Relaxed point defects in Zn3WN4 (Pmn21)

Each is one defect in a periodic cell, named by the atoms that it adds and removes. Nearby atoms may have rearranged, and its site needn't be the most stable one. Unless it was free, the lattice is the bulk crystal's, which may come from another functional.

Zn in place of one N atom (N31W8Zn25, charge +1), loosely relaxed in r2SCAN+rVV10:
64
Lattice="6.4954 5.6175 -5.2932 6.4954 -5.6175 -5.2932 -6.4954 5.6175 -5.2932" pbc="T T T"
N 6.494 4.656 -14.008
Zn 4.844 3.782 -13.233
Zn 8.144 3.782 -13.232
N 3.252 0.947 -11.386
N 9.737 0.946 -11.386
N 3.24 6.56 -11.372
N 6.494 0.896 -11.159
N 1.604 3.733 -11.232
N 4.956 3.781 -11.218
N 8.032 3.78 -11.218
N 1.536 9.411 -11.215
Zn 1.609 1.856 -10.586
Zn 4.844 1.886 -10.566
Zn 8.145 1.885 -10.565
Zn 3.248 4.664 -10.602
W 6.494 4.659 -10.592
Zn 1.619 7.498 -10.607
W -0.001 10.287 -10.583
N 6.494 -0.959 -8.918
Zn -0.005 4.715 -8.791
N 6.495 4.665 -8.724
N 3.26 -0.823 -8.571
N 9.727 -0.825 -8.571
N -1.715 1.814 -8.565
N 1.711 1.815 -8.565
N 4.778 1.845 -8.558
N 8.21 1.845 -8.557
N 3.232 4.785 -8.577
N -1.71 7.468 -8.581
N 1.708 7.468 -8.581
Zn 4.874 -1.886 -8.073
Zn 8.113 -1.886 -8.073
Zn 6.494 0.945 -8.081
Zn -0.001 0.94 -7.944
W 3.256 0.932 -7.938
W 9.732 0.93 -7.938
Zn 4.887 3.755 -7.937
Zn 8.1 3.754 -7.936
W -3.24 6.557 -7.945
W 3.237 6.557 -7.944
Zn -1.877 3.607 -7.757
Zn 1.871 3.611 -7.761
Zn -0.001 6.958 -7.761
N 3.252 0.942 -6.08
W 6.493 -0.953 -5.974
N 6.494 -4.801 -5.909
N 4.887 -1.884 -5.938
N -0.002 0.802 -5.926
N 6.494 0.898 -5.948
N 4.957 3.794 -5.921
N -1.612 3.722 -5.831
N 1.609 3.721 -5.835
W 0 4.663 -5.493
Zn 4.884 -3.762 -5.293
Zn 3.243 -0.954 -5.307
Zn -1.615 1.807 -5.268
Zn 1.612 1.808 -5.268
Zn 4.872 1.88 -5.316
Zn -3.277 4.686 -5.283
Zn 3.274 4.684 -5.284
N 3.263 -0.833 -3.283
N -1.709 1.804 -3.255
N 1.707 1.804 -3.255
Zn -0.002 0.931 -2.629

Zn in place of one N atom (N31W8Zn25, charge -1), loosely relaxed in r2SCAN+rVV10:
64
Lattice="6.4954 5.6175 -5.2932 6.4954 -5.6175 -5.2932 -6.4954 5.6175 -5.2932" pbc="T T T"
N 6.496 4.527 -14.152
Zn 4.894 3.747 -13.216
Zn 8.097 3.747 -13.215
W 3.323 6.574 -13.235
N 3.258 0.948 -11.364
N 9.735 0.948 -11.365
N 3.365 6.631 -11.35
N 6.497 0.825 -11.225
N 4.845 3.713 -11.221
N 8.149 3.711 -11.22
N 1.545 3.846 -11.219
N 1.581 9.354 -11.225
Zn 1.61 1.907 -10.718
Zn 3.272 4.73 -10.578
Zn 1.66 7.467 -10.587
Zn 4.854 1.801 -10.519
Zn 8.139 1.799 -10.519
W 6.497 4.11 -10.418
N 6.496 -0.936 -8.723
N -1.761 1.906 -8.708
N 1.763 1.906 -8.706
N 0.001 4.668 -8.722
N 3.205 -0.814 -8.564
N 9.787 -0.814 -8.565
N 6.497 4.57 -8.577
N 3.258 4.816 -8.561
N -1.703 7.445 -8.567
N 1.705 7.444 -8.566
N 4.773 1.763 -8.502
N 8.221 1.763 -8.501
Zn 0.002 0.939 -8.359
Zn -1.629 3.754 -7.955
Zn 1.631 3.755 -7.956
Zn 0.001 6.567 -7.956
Zn 4.849 -1.81 -7.935
Zn 8.144 -1.81 -7.935
Zn 6.496 0.942 -7.911
W 3.176 0.956 -7.941
Zn 4.818 3.705 -7.93
Zn 8.175 3.704 -7.93
W -3.237 6.576 -7.93
W 3.24 6.577 -7.93
Zn 0 0.654 -6.127
N 3.132 1.014 -6.056
N 6.497 -4.806 -5.954
N 4.952 -1.771 -5.925
N 6.496 0.855 -5.89
N 4.917 3.738 -5.932
N -1.564 3.882 -5.945
N 1.567 3.881 -5.946
Zn 4.888 -3.71 -5.426
W 6.498 4.612 -5.402
Zn 3.226 -0.888 -5.284
W 6.497 -0.915 -5.293
Zn 4.837 1.85 -5.295
Zn -3.284 4.695 -5.284
W 0.002 4.698 -5.302
Zn 3.286 4.695 -5.285
Zn -1.615 2.051 -5.185
Zn 1.617 2.051 -5.185
N 3.24 -0.802 -3.267
N -1.715 1.878 -3.202
N 1.718 1.876 -3.202
Zn 0.001 0.891 -2.76

Zn in place of one N atom (N31W8Zn25, charge -3), loosely relaxed in r2SCAN+rVV10:
64
Lattice="6.4954 5.6175 -5.2932 6.4954 -5.6175 -5.2932 -6.4954 5.6175 -5.2932" pbc="T T T"
N 6.509 4.638 -13.984
Zn 4.895 3.713 -13.193
Zn 8.128 3.743 -13.188
W 3.296 6.623 -13.188
N 9.831 1.003 -11.428
N 3.232 0.949 -11.345
N 6.439 0.932 -11.253
N 3.262 6.638 -11.328
N 4.911 3.723 -11.183
N 8.03 3.716 -11.18
N 1.537 3.816 -11.161
N 1.576 9.411 -11.212
Zn 1.609 1.911 -10.682
Zn 3.233 4.707 -10.693
Zn 8.128 1.741 -10.609
W 6.465 4.565 -10.555
Zn 1.601 7.506 -10.584
W 0.063 10.299 -10.562
Zn 4.836 1.831 -10.527
Zn 8.165 -1.862 -8.772
N -0.081 4.754 -8.834
N 1.692 1.763 -8.651
N 6.472 4.629 -8.683
N 3.298 4.876 -8.657
N 6.449 -0.876 -8.561
N 8.227 1.826 -8.572
N -1.658 1.879 -8.553
N -1.748 7.469 -8.577
N 1.699 7.479 -8.576
N 3.228 -0.827 -8.543
N 9.859 -0.749 -8.457
N 4.744 1.867 -8.515
Zn 1.591 3.781 -8.208
W 3.275 6.611 -7.999
Zn 4.865 -1.856 -7.933
Zn 0.021 0.95 -7.937
W 3.212 0.94 -7.932
Zn 6.49 1.008 -7.935
Zn 8.126 3.735 -7.937
Zn -1.565 3.785 -7.909
Zn 4.781 3.769 -7.898
W -3.246 6.524 -7.911
Zn -0.007 6.57 -7.94
N 3.219 0.837 -6.067
Zn 1.629 3.712 -5.971
N 6.494 -4.794 -5.917
N 4.937 -1.851 -5.925
N -0.09 0.662 -5.943
N 6.478 0.901 -5.93
N -1.662 3.779 -5.945
N 5.086 3.758 -5.909
W 6.482 -0.903 -5.39
Zn 4.92 -3.723 -5.276
Zn 3.245 -1.027 -5.27
Zn -1.531 1.929 -5.316
Zn 4.795 1.865 -5.298
Zn -3.252 4.692 -5.256
Zn 1.544 1.597 -5.21
W -0.242 4.82 -5.173
Zn 3.464 4.783 -5.236
N 3.245 -0.853 -3.258
N -1.667 1.874 -3.306
N 1.69 1.738 -3.174
Zn -0.042 0.922 -2.631

Zn in place of one N atom (N31W8Zn25, charge +2, atomic moments summing to 0.8 μB), loosely relaxed in r2SCAN+rVV10:
64
Lattice="6.4954 5.6175 -5.2932 6.4954 -5.6175 -5.2932 -6.4954 5.6175 -5.2932" pbc="T T T"
N 6.493 4.667 -14.031
Zn 4.888 3.768 -13.234
Zn 8.099 3.769 -13.234
W 3.269 6.574 -13.228
N 3.242 0.95 -11.386
N 9.746 0.95 -11.387
N 3.232 6.564 -11.37
N 1.591 3.739 -11.305
N 4.949 3.78 -11.217
N 8.038 3.78 -11.218
N 1.538 9.397 -11.221
N 6.494 0.819 -11.057
Zn 1.601 1.871 -10.577
Zn 4.815 1.896 -10.576
Zn 8.173 1.896 -10.576
Zn 3.231 4.66 -10.597
W 6.494 4.652 -10.591
Zn 1.603 7.489 -10.592
Zn 0 4.746 -9.079
N 6.494 4.645 -8.723
N 3.198 -0.793 -8.588
N 9.789 -0.794 -8.588
N 4.735 1.87 -8.571
N 8.253 1.869 -8.571
N 3.168 4.76 -8.563
N -1.673 7.444 -8.558
N 1.669 7.445 -8.558
N 6.494 -0.976 -8.547
N -1.69 1.864 -8.548
N 1.686 1.863 -8.548
Zn 4.664 -1.987 -8.097
Zn 8.322 -1.987 -8.097
Zn 6.494 1.175 -8.091
Zn -0.002 0.932 -7.954
W 3.223 0.957 -7.935
Zn 4.847 3.779 -7.941
Zn 8.141 3.778 -7.942
W -3.213 6.532 -7.946
W 3.21 6.532 -7.946
Zn -1.728 3.669 -7.735
Zn 1.726 3.669 -7.735
Zn -0.002 6.834 -7.7
W 6.493 -0.961 -6.308
N 3.261 0.947 -6.077
N 4.9 -1.879 -6.012
N 6.494 0.87 -6.006
N 6.494 -4.794 -5.914
N -0.001 0.793 -5.935
N 4.955 3.78 -5.927
N -1.541 3.766 -5.762
N 1.539 3.766 -5.763
Zn 4.892 -3.747 -5.284
Zn 3.26 -0.957 -5.304
Zn -1.61 1.793 -5.293
Zn 1.608 1.793 -5.293
Zn 4.89 1.871 -5.299
Zn -3.297 4.698 -5.3
Zn 3.294 4.698 -5.3
W 6.495 4.67 -5.307
W -0.001 4.663 -5.188
N 3.326 -0.858 -3.27
N -1.727 1.742 -3.287
N 1.723 1.742 -3.286
Zn -0.003 0.914 -2.634

Zn in place of one N atom (N31W8Zn25, charge -2, atomic moments summing to 0.7 μB), loosely relaxed in r2SCAN+rVV10:
64
Lattice="6.4954 5.6175 -5.2932 6.4954 -5.6175 -5.2932 -6.4954 5.6175 -5.2932" pbc="T T T"
N 6.503 4.643 -13.988
Zn 4.892 3.717 -13.199
Zn 8.124 3.742 -13.194
W 3.279 6.613 -13.198
N 9.802 0.939 -11.394
N 3.246 0.957 -11.352
N 3.259 6.626 -11.34
N 6.464 0.93 -11.247
N 8.033 3.734 -11.18
N 1.534 3.806 -11.162
N 4.939 3.756 -11.192
N 1.585 9.403 -11.204
Zn 1.606 1.9 -10.686
Zn 3.232 4.696 -10.704
Zn 8.135 1.778 -10.59
W 6.483 4.608 -10.565
Zn 1.608 7.494 -10.573
W 0.065 10.29 -10.565
Zn 4.848 1.863 -10.538
N -0.092 4.749 -8.834
Zn 8.129 -1.844 -8.746
N 1.685 1.764 -8.651
N 6.487 4.641 -8.699
N 3.301 4.866 -8.667
N 6.411 -0.869 -8.565
N 8.218 1.837 -8.562
N -1.676 1.87 -8.55
N -1.743 7.468 -8.576
N 1.701 7.466 -8.561
N 3.221 -0.817 -8.542
N 9.832 -0.767 -8.473
N 4.74 1.874 -8.531
Zn 1.593 3.777 -8.258
W 3.262 6.582 -7.975
Zn 4.845 -1.864 -7.918
Zn 0.011 0.95 -7.94
W 3.211 0.95 -7.937
Zn 6.481 1.014 -7.928
Zn 8.131 3.745 -7.929
Zn -1.581 3.781 -7.921
Zn 4.803 3.773 -7.919
W -3.247 6.544 -7.915
Zn -0.01 6.564 -7.943
N 3.248 0.845 -6.069
Zn 1.614 3.75 -6.003
N 6.494 -4.806 -5.917
N 4.929 -1.872 -5.919
N -0.039 0.737 -5.924
N 6.492 0.884 -5.93
N 5.096 3.737 -5.928
N -1.649 3.758 -5.939
W 6.476 -0.917 -5.39
Zn 4.903 -3.745 -5.277
Zn 3.254 -1.022 -5.267
Zn 4.831 1.848 -5.297
Zn -1.569 1.902 -5.291
Zn -3.257 4.698 -5.253
Zn 1.628 1.582 -5.192
Zn 3.517 4.734 -5.211
W -0.295 4.843 -5.172
N 3.243 -0.833 -3.255
N -1.691 1.862 -3.28
N 1.682 1.766 -3.191
Zn -0.041 0.93 -2.629

W in place of one N atom (N31W9Zn24, charge +1), loosely relaxed in r2SCAN+rVV10:
64
Lattice="6.4954 5.6175 -5.2932 6.4954 -5.6175 -5.2932 -6.4954 5.6175 -5.2932" pbc="T T T"
N 6.495 4.325 -14.163
Zn 4.805 3.721 -13.237
Zn 8.186 3.722 -13.238
W 3.243 6.601 -13.225
N 3.089 6.541 -11.389
N 3.279 0.957 -11.284
N 9.712 0.956 -11.284
N 1.553 9.38 -11.321
N 6.496 0.797 -11.203
N 1.55 3.759 -11.157
N 5.013 3.893 -11.243
N 7.979 3.892 -11.244
W 6.497 4.941 -10.742
Zn 4.93 1.937 -10.595
Zn 8.063 1.937 -10.595
W 0.001 4.67 -10.583
Zn 3.259 4.667 -10.613
Zn 1.554 7.509 -10.566
Zn 1.603 1.849 -10.521
N 6.496 4.87 -8.87
N 6.497 -0.95 -8.655
N -0.001 4.698 -8.715
N 3.244 -0.774 -8.597
N 9.748 -0.775 -8.597
N 4.772 1.885 -8.588
N 8.221 1.886 -8.588
N 3.312 4.853 -8.591
N -1.706 7.44 -8.547
N 1.706 7.44 -8.546
N -1.598 1.849 -8.396
N 1.597 1.849 -8.391
Zn -0.001 0.442 -8.127
Zn -1.728 3.855 -8.083
Zn 1.727 3.857 -8.083
Zn 6.497 0.985 -7.955
Zn 4.94 3.81 -8.047
Zn 8.051 3.811 -8.047
Zn 4.846 -1.803 -7.891
Zn 8.146 -1.803 -7.89
W 3.254 0.984 -7.932
W -3.226 6.583 -7.861
Zn 0 6.579 -7.907
W 3.227 6.583 -7.861
W 0.001 2.312 -6.588
N 3.406 0.924 -6.096
N -1.507 3.661 -5.993
N 1.508 3.661 -5.993
N 4.944 3.763 -6.027
N 6.496 -4.803 -5.869
N 4.947 -1.857 -5.864
N 6.496 0.798 -5.936
W 6.496 4.606 -5.409
Zn 3.237 -0.95 -5.32
Zn 4.941 1.892 -5.274
Zn -3.226 4.619 -5.337
Zn 3.227 4.619 -5.338
Zn 4.892 -3.768 -5.229
W 0.001 4.662 -5.218
Zn -1.812 1.626 -5.092
Zn 1.812 1.625 -5.089
N 3.184 -0.764 -3.298
N -1.759 1.896 -3.134
N 1.758 1.895 -3.131
Zn -0.001 1.042 -2.612

W in place of one N atom (N31W9Zn24, charge +3, atomic moments summing to 1.8 μB), loosely relaxed in r2SCAN+rVV10:
64
Lattice="6.4954 5.6175 -5.2932 6.4954 -5.6175 -5.2932 -6.4954 5.6175 -5.2932" pbc="T T T"
N 6.494 4.634 -14.024
Zn 4.904 3.719 -13.208
Zn 8.086 3.718 -13.209
W 3.336 6.638 -13.24
N 3.262 6.605 -11.384
N 4.961 3.78 -11.192
N 8.028 3.78 -11.193
N 1.528 9.456 -11.197
N 6.495 0.738 -11.111
N 1.574 3.745 -11.12
Zn 1.917 1.696 -10.72
Zn 4.921 1.891 -10.571
Zn 8.07 1.891 -10.571
Zn 3.265 4.691 -10.579
Zn 1.62 7.524 -10.597
W 0 10.352 -10.574
W 6.495 4.655 -10.543
W 0 3.047 -9.77
N 6.495 4.658 -8.671
N -1.597 1.914 -8.625
N 1.594 1.912 -8.624
N 4.707 1.884 -8.566
N 8.283 1.885 -8.565
N 3.142 4.755 -8.556
N -1.638 7.424 -8.583
N 1.638 7.423 -8.583
N 3.172 -0.759 -8.541
N 9.817 -0.759 -8.54
N 6.495 -1.005 -8.394
Zn 4.589 -1.987 -7.977
Zn 8.401 -1.988 -7.974
Zn 6.495 1.322 -8.01
W -3.165 6.515 -7.975
W 3.165 6.515 -7.976
Zn -0.001 0.832 -7.86
W 3.159 1.021 -7.947
Zn 4.811 3.807 -7.918
Zn 8.18 3.807 -7.918
Zn 0 6.509 -7.895
Zn -1.438 3.929 -7.805
Zn 1.439 3.928 -7.805
W 6.495 -0.856 -6.35
N 3.232 0.988 -6.09
N -3.058 6.46 -6.115
N 3.057 6.461 -6.115
N 6.494 0.933 -5.964
N -0.001 0.797 -5.881
N 4.967 3.839 -5.903
N 6.495 -4.64 -5.809
N 4.922 -1.872 -5.827
N -1.49 3.776 -5.765
N 1.49 3.775 -5.766
Zn 4.58 -3.925 -5.427
Zn 3.23 -0.927 -5.287
Zn -1.599 1.829 -5.263
Zn 1.598 1.828 -5.262
Zn 4.873 1.907 -5.303
Zn -3.247 4.623 -5.259
Zn 3.246 4.623 -5.258
W 0.001 4.652 -5.078
N 3.354 -0.862 -3.263
N -1.741 1.766 -3.232
N 1.741 1.766 -3.231
Zn -0.001 0.946 -2.611

W in place of one N atom (N31W9Zn24, charge +5, atomic moments summing to 1.8 μB), loosely relaxed in r2SCAN+rVV10:
64
Lattice="6.4954 5.6175 -5.2932 6.4954 -5.6175 -5.2932 -6.4954 5.6175 -5.2932" pbc="T T T"
N 6.495 4.599 -14.02
Zn 4.888 3.729 -13.194
Zn 8.102 3.728 -13.194
W 3.339 6.646 -13.239
N 3.384 0.89 -11.403
N 9.606 0.89 -11.403
N 3.249 6.564 -11.393
N 4.929 3.777 -11.182
N 8.061 3.777 -11.183
N 1.535 9.395 -11.201
N 6.495 0.78 -11.115
Zn 1.755 1.742 -10.965
N 1.407 3.778 -10.945
Zn 4.874 1.894 -10.556
Zn 8.116 1.895 -10.556
Zn 3.234 4.671 -10.554
Zn 1.622 7.487 -10.59
W 0 10.273 -10.583
W 6.495 4.619 -10.547
W 0.001 2.891 -9.424
N 6.495 4.599 -8.686
N -1.549 1.932 -8.598
N 1.549 1.929 -8.597
N 4.703 1.865 -8.554
N 8.288 1.864 -8.553
N -1.655 7.433 -8.582
N 1.654 7.432 -8.582
N 3.161 -0.741 -8.546
N 9.828 -0.74 -8.545
N 3.144 4.759 -8.532
N 6.495 -0.978 -8.394
Zn 4.618 -1.965 -8.255
Zn 8.371 -1.964 -8.256
Zn 6.495 1.382 -7.988
W -3.178 6.528 -7.975
W 3.178 6.528 -7.975
W 3.158 1.027 -7.945
Zn 4.806 3.801 -7.909
Zn 8.185 3.801 -7.91
Zn -0.001 0.716 -7.811
Zn 0 6.721 -7.819
Zn -1.489 4.008 -7.702
Zn 1.489 4.009 -7.703
W 6.497 -0.877 -6.408
N 3.245 0.947 -6.099
N 6.494 0.891 -5.978
N 6.495 -4.776 -5.902
N 0 0.777 -5.859
N 4.96 3.778 -5.907
Zn 4.738 -3.878 -5.666
N 5.089 -1.84 -5.652
N -1.509 3.803 -5.692
N 1.509 3.803 -5.692
Zn 3.26 -0.946 -5.26
Zn -1.603 1.812 -5.302
Zn 1.602 1.812 -5.301
Zn 4.872 1.87 -5.297
Zn -3.311 4.678 -5.276
Zn 3.31 4.678 -5.277
W 0 4.703 -5.088
N -1.723 1.76 -3.253
N 1.722 1.76 -3.251
N 3.352 -0.858 -3.239
Zn -0.001 0.885 -2.695

W in place of one N atom (N31W9Zn24, charge +7), loosely relaxed in r2SCAN+rVV10:
64
Lattice="6.4954 5.6175 -5.2932 6.4954 -5.6175 -5.2932 -6.4954 5.6175 -5.2932" pbc="T T T"
N 6.495 4.542 -13.978
Zn 4.834 3.692 -13.176
Zn 8.156 3.691 -13.178
W 3.295 6.589 -13.2
Zn 1.734 1.96 -11.562
N 3.224 6.552 -11.355
N 6.495 0.843 -11.206
N 4.949 3.745 -11.173
N 8.042 3.745 -11.174
N 1.503 9.482 -11.165
N 1.405 3.758 -10.869
Zn 3.285 4.655 -10.579
Zn 1.622 7.562 -10.634
Zn 4.866 1.854 -10.525
Zn 8.124 1.854 -10.525
W 6.496 4.557 -10.486
W -0.001 4.866 -10.48
W 0 10.341 -10.522
W 0 2.271 -9.475
N 6.495 -0.859 -8.711
N 6.496 4.557 -8.623
N 3.217 4.745 -8.575
N -1.662 7.431 -8.632
N 1.661 7.428 -8.631
N 3.191 -0.77 -8.526
N 9.799 -0.769 -8.524
N 4.719 1.821 -8.516
N 8.271 1.82 -8.515
N -1.483 1.852 -8.461
N 1.481 1.851 -8.457
Zn 4.847 -1.769 -8.238
Zn 8.143 -1.769 -8.236
Zn 6.495 1.024 -7.961
W 3.165 6.517 -8.013
W 3.2 0.97 -7.907
Zn 4.841 3.737 -7.875
Zn 8.151 3.736 -7.876
Zn -1.633 3.895 -7.827
Zn 1.636 3.893 -7.825
Zn -0.001 6.859 -7.811
Zn -0.001 0.511 -7.536
Zn 4.761 -3.658 -6.267
N -3.129 6.525 -6.155
N 3.128 6.524 -6.154
N 3.27 0.934 -6.063
N 6.495 0.908 -5.963
N -1.553 3.807 -5.864
N 1.553 3.807 -5.864
N 4.992 3.866 -5.871
N 6.496 -4.559 -5.685
N 5.09 -1.858 -5.579
N 0 0.785 -5.644
Zn 3.21 -0.962 -5.286
Zn -1.656 1.903 -5.305
Zn 1.656 1.904 -5.305
Zn 4.873 1.945 -5.341
Zn -3.279 4.719 -5.277
W 0 4.715 -5.289
Zn 3.279 4.719 -5.275
N 3.279 -0.872 -3.282
N -1.723 1.877 -3.155
N 1.723 1.877 -3.154
Zn 0 0.913 -3.129
W 3.332 0.899 -2.721

W in place of one N atom (N31W9Zn24, charge -1), loosely relaxed in r2SCAN+rVV10:
64
Lattice="6.4954 5.6175 -5.2932 6.4954 -5.6175 -5.2932 -6.4954 5.6175 -5.2932" pbc="T T T"
N 6.496 4.591 -14.019
W 3.316 6.633 -13.26
Zn 4.896 3.643 -13.204
Zn 8.095 3.644 -13.203
N 1.684 3.758 -11.475
N 3.214 0.944 -11.376
N 9.775 0.942 -11.378
N 3.271 6.571 -11.404
N 6.495 0.796 -11.251
N 4.972 3.743 -11.19
N 8.02 3.743 -11.189
N 1.525 9.334 -11.22
Zn 1.6 1.946 -10.704
Zn 4.882 1.812 -10.617
Zn 8.109 1.811 -10.618
Zn 3.216 4.637 -10.619
W 6.496 4.636 -10.57
Zn 1.604 7.405 -10.57
W -0.011 3.264 -8.775
N 6.495 -0.836 -8.74
N 6.495 4.643 -8.712
N 3.092 -0.744 -8.555
N 9.896 -0.748 -8.556
N 4.773 1.809 -8.568
N 8.219 1.809 -8.568
N -1.62 1.971 -8.577
N 1.621 1.984 -8.567
N 3.428 4.872 -8.601
N -1.712 7.372 -8.555
N 1.712 7.372 -8.556
Zn 0.002 6.018 -8.228
Zn 4.805 -1.77 -8.12
Zn 8.183 -1.769 -8.116
W 3.179 1.02 -7.965
W 3.32 6.622 -7.959
Zn 0.007 0.729 -7.877
Zn 4.909 3.704 -7.938
Zn 8.082 3.704 -7.939
Zn 6.496 0.952 -7.82
Zn -1.896 4.199 -7.601
Zn 1.893 4.181 -7.612
N 4.81 -1.861 -6.184
N 3.225 0.955 -6.11
N 6.497 -4.87 -5.947
N 0 0.795 -5.903
N 4.971 3.717 -5.926
N 6.495 0.776 -5.805
N -1.645 3.813 -5.687
N 1.645 3.812 -5.692
W 6.495 -1.166 -5.52
Zn 4.894 -3.675 -5.419
Zn 3.282 -0.98 -5.325
Zn 4.892 1.788 -5.276
Zn -1.619 1.864 -5.326
Zn 1.618 1.864 -5.325
W 6.496 4.617 -5.311
W 0.001 4.691 -5.285
Zn -3.376 4.712 -5.237
Zn 3.372 4.711 -5.24
N 3.065 -0.741 -3.307
N -1.659 1.89 -3.316
N 1.657 1.893 -3.316
Zn -0.001 0.955 -2.678
W 3.172 1.008 -2.664

W in place of one N atom (N31W9Zn24, charge -3), loosely relaxed in r2SCAN+rVV10:
64
Lattice="6.4954 5.6175 -5.2932 6.4954 -5.6175 -5.2932 -6.4954 5.6175 -5.2932" pbc="T T T"
N 6.553 4.711 -13.918
Zn 4.915 3.778 -13.236
Zn 8.169 3.788 -13.165
N 3.22 6.574 -11.424
N 3.327 0.907 -11.281
N 4.952 3.628 -11.219
N 8.066 3.743 -11.157
N 1.57 3.815 -11.217
N 1.595 9.413 -11.218
Zn 8.189 1.778 -10.678
Zn 3.31 4.652 -10.701
Zn 5.048 1.701 -10.633
Zn 1.594 7.502 -10.647
Zn 1.689 1.923 -10.541
W 6.454 4.517 -10.51
W 0.096 10.317 -10.501
N 6.652 -1.061 -8.854
N -0.189 4.887 -8.92
N 3.348 4.998 -8.732
N 9.816 -0.799 -8.588
N 4.946 1.802 -8.646
N 8.26 1.822 -8.645
N -1.672 1.867 -8.607
N 1.81 1.921 -8.56
N 6.398 4.565 -8.627
N -1.751 7.501 -8.555
N 1.73 7.522 -8.631
N 3.257 -0.867 -8.543
Zn 6.587 0.845 -8.104
Zn 1.526 4.423 -8.106
Zn 8.215 -1.872 -7.963
Zn 4.96 -1.79 -8.046
W 3.399 0.968 -8
W 9.789 0.959 -7.998
Zn 8.094 3.717 -7.951
Zn -1.556 3.757 -7.957
Zn -0.002 6.717 -7.978
W 3.334 6.703 -8.036
Zn 0.038 1.052 -7.873
W -3.215 6.509 -7.855
Zn 4.579 3.643 -7.798
W 1.843 2.667 -6.556
N 3.351 6.528 -6.171
N 6.495 0.871 -6.066
N 3.257 1.058 -6.069
N 4.926 -1.806 -6.002
N -1.585 3.765 -5.966
N 0.152 6.305 -6.049
N -0.179 0.603 -5.866
N 6.538 -4.754 -5.796
N 5.117 3.809 -5.827
W 0.14 4.436 -5.503
W 6.468 -0.888 -5.446
Zn -1.682 1.886 -5.38
Zn 3.136 4.529 -5.388
Zn 4.884 -3.707 -5.328
Zn 3.231 -0.835 -5.318
Zn 4.844 1.907 -5.276
Zn -3.202 4.641 -5.245
Zn 0.812 1.905 -4.562
N 3.239 -0.844 -3.254
N -1.56 1.898 -3.332
N 1.666 1.716 -2.881
Zn -0.113 0.746 -2.456

W in place of one N atom (N31W9Zn24, charge +2, atomic moments summing to 0.9 μB), loosely relaxed in r2SCAN+rVV10:
64
Lattice="6.4954 5.6175 -5.2932 6.4954 -5.6175 -5.2932 -6.4954 5.6175 -5.2932" pbc="T T T"
N 6.494 4.629 -14.014
Zn 4.904 3.698 -13.217
Zn 8.085 3.697 -13.219
W 3.329 6.625 -13.236
N 3.268 6.602 -11.374
N 4.967 3.78 -11.197
N 8.021 3.78 -11.199
N 1.529 9.449 -11.194
N 6.496 0.747 -11.137
N 1.568 3.788 -11.039
Zn 1.905 1.714 -10.688
Zn 4.922 1.887 -10.585
Zn 8.07 1.889 -10.585
Zn 3.276 4.7 -10.573
Zn 1.615 7.508 -10.603
W 0 10.345 -10.566
W 6.494 4.66 -10.544
W 0.002 3.045 -9.745
N 6.494 4.663 -8.673
N -1.612 1.877 -8.603
N 1.614 1.875 -8.602
N 4.709 1.882 -8.58
N 8.284 1.883 -8.58
N -1.639 7.401 -8.587
N 1.638 7.4 -8.588
N 3.167 -0.783 -8.539
N 9.82 -0.782 -8.537
N 3.2 4.778 -8.549
N 6.499 -0.994 -8.434
Zn 4.616 -1.961 -7.974
Zn 8.374 -1.962 -7.96
Zn 6.497 1.293 -8.041
Zn 0 6.393 -7.961
W -3.186 6.53 -7.967
W 3.186 6.53 -7.968
Zn 0.001 0.829 -7.853
W 3.168 1.007 -7.943
Zn 4.828 3.791 -7.911
Zn 8.161 3.792 -7.912
Zn -1.47 3.951 -7.851
Zn 1.471 3.949 -7.849
W 6.489 -0.859 -6.368
N 3.225 0.984 -6.08
N -3.079 6.47 -6.105
N 3.078 6.472 -6.105
N 6.493 0.947 -6.001
N -0.001 0.804 -5.873
N 4.965 3.832 -5.9
N 6.495 -4.657 -5.799
N -1.494 3.783 -5.796
N 1.497 3.782 -5.799
N 4.926 -1.825 -5.729
Zn 4.595 -3.909 -5.393
Zn 3.214 -0.917 -5.279
Zn -1.602 1.85 -5.269
Zn 1.602 1.849 -5.267
Zn 4.876 1.891 -5.309
Zn -3.244 4.623 -5.258
Zn 3.244 4.624 -5.257
W 0.003 4.661 -5.103
N 3.295 -0.839 -3.255
N -1.726 1.792 -3.228
N 1.726 1.793 -3.227
Zn 0 0.949 -2.597

W in place of one N atom (N31W9Zn24, charge +4, atomic moments summing to 0.9 μB), loosely relaxed in r2SCAN+rVV10:
64
Lattice="6.4954 5.6175 -5.2932 6.4954 -5.6175 -5.2932 -6.4954 5.6175 -5.2932" pbc="T T T"
N 6.494 4.607 -14.011
Zn 4.885 3.734 -13.194
Zn 8.104 3.732 -13.196
W 3.322 6.63 -13.223
N 3.256 6.597 -11.369
N 4.962 3.781 -11.183
N 8.029 3.78 -11.184
N 1.52 9.474 -11.19
N 6.496 0.747 -11.131
N 1.52 3.789 -11.005
Zn 1.986 1.634 -10.655
Zn 10.994 1.661 -10.653
Zn 4.929 1.897 -10.556
Zn 8.061 1.896 -10.555
Zn 3.269 4.68 -10.573
Zn 1.611 7.529 -10.604
W 6.496 4.656 -10.528
W -0.001 10.361 -10.547
W 0.009 2.971 -9.922
N 6.496 4.672 -8.651
N -1.602 1.881 -8.623
N 1.602 1.873 -8.627
N 4.7 1.899 -8.56
N 8.292 1.902 -8.559
N 3.116 4.751 -8.552
N -1.651 7.443 -8.593
N 1.648 7.44 -8.594
N 6.497 -1 -8.451
N 3.185 -0.761 -8.549
N 9.806 -0.758 -8.547
Zn 8.383 -1.979 -8.072
Zn 4.597 -1.986 -8.043
Zn 6.496 1.395 -8.024
W -3.157 6.513 -7.975
W 3.156 6.51 -7.975
W 3.176 1.01 -7.931
Zn 4.801 3.826 -7.912
Zn 8.193 3.829 -7.913
Zn -1.425 3.853 -7.853
Zn -0.002 0.822 -7.849
Zn 1.434 3.845 -7.849
Zn -0.001 6.687 -7.832
W 6.495 -0.834 -6.452
N 3.237 0.979 -6.077
N -3.018 6.446 -6.121
N 3.021 6.447 -6.12
N 6.491 0.936 -6.003
N 0 0.79 -5.875
N 4.974 3.855 -5.896
N -1.488 3.753 -5.802
N 1.49 3.752 -5.799
N 6.492 -4.582 -5.71
N 4.971 -1.839 -5.747
Zn 3.228 -0.936 -5.283
Zn -1.598 1.816 -5.251
Zn 1.598 1.813 -5.251
Zn 4.879 1.913 -5.311
Zn -3.232 4.605 -5.274
Zn 3.234 4.608 -5.275
W 0 4.647 -5.133
N 3.384 -0.864 -3.263
N -1.736 1.76 -3.208
N 1.731 1.762 -3.203
Zn -0.003 0.955 -2.597
